Relaxed structures: P4/mmm NbRu(101) on I4/mmm NbGa3(112)

6 cells of NbRu(101) on 3 of NbGa3(112), with [1-1-1] along [1-10]; the film is strained by +2.4% and −4.0% in the plane and +1.3% along its normal. The learned potential PET-MAD placed the film on the substrate, for up to three pairs of terminations. DFT then relaxed up to 6 Å on each side of the interface, with the rest of the substrate held and the rest of the film rigid, and the same atoms of each slab alone.

The interface (54 Ga, 54 Nb and 36 Ru atoms), relaxed in r2SCAN+rVV10:
144
Lattice="0 5.3442 0 -15.3025 0 0 0 0 40.32" pbc="T T F"
Ga -12.089 5.339 7.406
Ga -6.988 5.339 7.406
Ga -1.887 5.339 7.406
Ga -14.645 1.387 7.76
Ga -9.544 1.387 7.76
Ga -4.443 1.387 7.76
Ga -14.646 3.962 7.766
Ga -9.546 3.962 7.766
Ga -4.445 3.962 7.766
Nb -12.067 2.669 7.929
Nb -6.966 2.669 7.929
Nb -1.865 2.669 7.929
Ga -13.231 1.311 10.042
Ga -8.13 1.311 10.042
Ga -3.029 1.311 10.042
Ga -13.229 4.025 10.044
Ga -8.128 4.025 10.044
Ga -3.027 4.025 10.044
Ga -10.61 2.669 10.078
Ga -5.509 2.669 10.078
Ga -0.408 2.669 10.078
Nb -10.703 5.342 10.065
Nb -5.602 5.342 10.065
Nb -0.501 5.342 10.065
Ga -14.401 0 12.354
Ga -9.3 0 12.354
Ga -4.199 0 12.354
Ga -11.851 1.336 12.354
Ga -6.75 1.336 12.354
Ga -1.649 1.336 12.354
Nb -14.401 2.672 12.354
Nb -9.3 2.672 12.354
Nb -4.199 2.672 12.354
Ga -11.851 4.008 12.354
Ga -6.75 4.008 12.354
Ga -1.649 4.008 12.354
Nb -7.919 0.001 14.633
Ga -10.456 1.333 14.616
Ga -0.274 1.332 14.632
Ga -13.003 2.67 14.623
Ga -7.894 2.671 14.649
Ga -10.444 4.006 14.632
Ga -5.366 4.011 14.634
Ga -0.277 4.008 14.631
Nb -13.022 5.341 14.621
Nb -2.811 5.343 14.642
Ga -5.351 1.331 14.65
Ga -2.809 2.671 14.677
Ga -14.195 1.313 16.881
Ga -9.095 1.344 16.909
Nb -11.629 2.662 16.897
Nb -6.502 2.661 16.925
Ga -14.181 3.986 16.88
Ga -4.016 4.01 16.924
Ga -11.644 5.335 16.889
Ga -3.98 1.37 16.979
Nb -1.411 2.66 16.984
Ga -9.062 3.98 16.963
Ga -6.617 5.334 16.951
Ga -1.518 5.333 16.975
Nb -5.183 5.326 19.141
Nb -0.044 5.325 19.147
Nb -10.271 0.041 19.156
Ga -12.72 1.295 19.18
Ga -7.783 1.436 19.16
Ga -2.551 3.95 19.171
Ga -12.835 4.077 19.164
Ga -15.052 2.62 19.276
Ga -10.539 2.737 19.342
Ga -2.631 1.196 19.362
Ga -7.716 4.136 19.376
Ga -5.292 2.654 19.529
Nb -1.366 2.603 21.427
Nb -8.97 2.659 21.423
Nb -14.137 0.932 21.477
Nb -6.486 0.856 21.523
Nb -11.509 4.413 21.529
Nb -3.901 4.372 21.484
Ru -11.564 1.716 21.623
Ru -3.926 1.701 21.634
Ru -14.059 3.617 21.571
Ru -8.93 0.025 21.739
Ru -6.442 3.587 21.711
Ru -1.463 5.263 21.661
Ru -0.097 1.756 23.742
Nb -2.629 0.84 23.849
Nb -10.281 0.871 23.828
Ru -7.715 1.775 23.812
Nb -12.84 2.641 23.848
Ru -10.277 3.523 23.781
Ru -2.643 3.494 23.775
Nb -0.079 4.423 23.768
Ru -12.835 5.321 23.786
Ru -5.171 5.303 23.801
Nb -5.181 2.62 23.878
Nb -7.748 4.416 23.897
Ru -8.983 0.028 25.938
Ru -1.305 0.014 25.906
Ru -11.525 1.811 25.93
Ru -3.854 1.791 25.941
Ru -14.087 3.59 25.904
Ru -6.414 3.587 25.95
Nb -14.07 0.913 26.227
Nb -6.413 0.908 26.244
Nb -8.972 2.688 26.244
Nb -1.301 2.696 26.223
Nb -11.524 4.479 26.223
Nb -3.851 4.47 26.233
Ru -12.49 0.478 28.383
Ru -4.839 0.478 28.383
Nb -9.94 1.369 28.383
Nb -2.289 1.369 28.383
Ru -15.041 2.259 28.383
Ru -7.39 2.259 28.383
Nb -12.49 3.15 28.383
Nb -4.839 3.15 28.383
Ru -9.94 4.041 28.383
Ru -2.289 4.041 28.383
Nb -15.041 4.931 28.383
Nb -7.39 4.931 28.383
Nb -13.742 1.404 30.645
Nb -6.091 1.404 30.645
Nb -8.641 3.186 30.645
Nb -0.99 3.186 30.645
Nb -11.192 4.967 30.645
Nb -3.541 4.967 30.645
Ru -8.64 0.515 30.725
Ru -0.989 0.515 30.725
Ru -11.191 2.296 30.725
Ru -3.54 2.296 30.725
Ru -13.741 4.078 30.725
Ru -6.09 4.078 30.725
Ru -12.466 0.519 32.755
Ru -4.814 0.519 32.755
Ru -15.016 2.3 32.755
Ru -7.365 2.3 32.755
Ru -9.915 4.081 32.755
Ru -2.264 4.081 32.755
Nb -9.919 1.408 32.983
Nb -2.268 1.408 32.983
Nb -12.469 3.189 32.983
Nb -4.818 3.189 32.983
Nb -15.02 4.971 32.983
Nb -7.369 4.971 32.983

The strained slab of P4/mmm NbRu(101) alone (36 Nb and 36 Ru atoms), relaxed in r2SCAN+rVV10:
72
Lattice="0 5.3442 0 -15.3025 0 0 0 0 25.6" pbc="T T F"
Nb -14.38 0.436 6.992
Nb -6.729 0.436 6.992
Nb -9.279 2.218 6.992
Nb -1.628 2.218 6.992
Nb -11.829 3.999 6.992
Nb -4.178 3.999 6.992
Ru -11.827 1.33 7.289
Ru -4.175 1.33 7.29
Ru -14.377 3.112 7.289
Ru -6.726 3.112 7.29
Ru -9.276 4.893 7.29
Ru -1.625 4.893 7.289
Nb -10.564 0.425 9.347
Nb -2.913 0.425 9.347
Ru -8.014 1.317 9.325
Ru -0.362 1.317 9.325
Nb -13.115 2.207 9.347
Nb -5.463 2.207 9.347
Ru -10.564 3.098 9.325
Ru -2.913 3.098 9.325
Nb -8.014 3.988 9.347
Nb -0.362 3.988 9.347
Ru -13.115 4.879 9.325
Ru -5.463 4.879 9.325
Ru -11.823 1.345 11.481
Ru -4.172 1.345 11.481
Ru -14.373 3.126 11.481
Ru -6.722 3.127 11.481
Ru -9.273 4.908 11.481
Ru -1.621 4.908 11.481
Nb -14.364 0.457 11.753
Nb -6.712 0.457 11.753
Nb -9.263 2.238 11.753
Nb -1.611 2.238 11.753
Nb -11.813 4.019 11.753
Nb -4.162 4.019 11.753
Ru -12.807 0.003 13.932
Ru -5.155 0.003 13.932
Nb -10.256 0.894 13.932
Nb -2.605 0.894 13.932
Ru -7.706 1.785 13.932
Ru -0.055 1.785 13.932
Nb -12.807 2.675 13.932
Nb -5.155 2.675 13.932
Ru -10.256 3.566 13.932
Ru -2.605 3.566 13.932
Nb -7.706 4.457 13.932
Nb -0.055 4.457 13.932
Nb -14.059 0.93 16.194
Nb -6.407 0.93 16.194
Nb -8.958 2.711 16.194
Nb -1.306 2.711 16.194
Nb -11.508 4.493 16.194
Nb -3.857 4.493 16.194
Ru -8.957 0.04 16.274
Ru -1.306 0.04 16.274
Ru -11.507 1.822 16.274
Ru -3.856 1.822 16.274
Ru -14.058 3.603 16.274
Ru -6.406 3.603 16.274
Ru -12.782 0.044 18.305
Ru -5.13 0.044 18.305
Ru -7.681 1.825 18.305
Ru -0.03 1.825 18.305
Ru -10.231 3.607 18.305
Ru -2.58 3.607 18.305
Nb -10.235 0.933 18.533
Nb -2.584 0.933 18.533
Nb -12.786 2.715 18.533
Nb -5.135 2.715 18.533
Nb -7.685 4.496 18.533
Nb -0.034 4.496 18.533
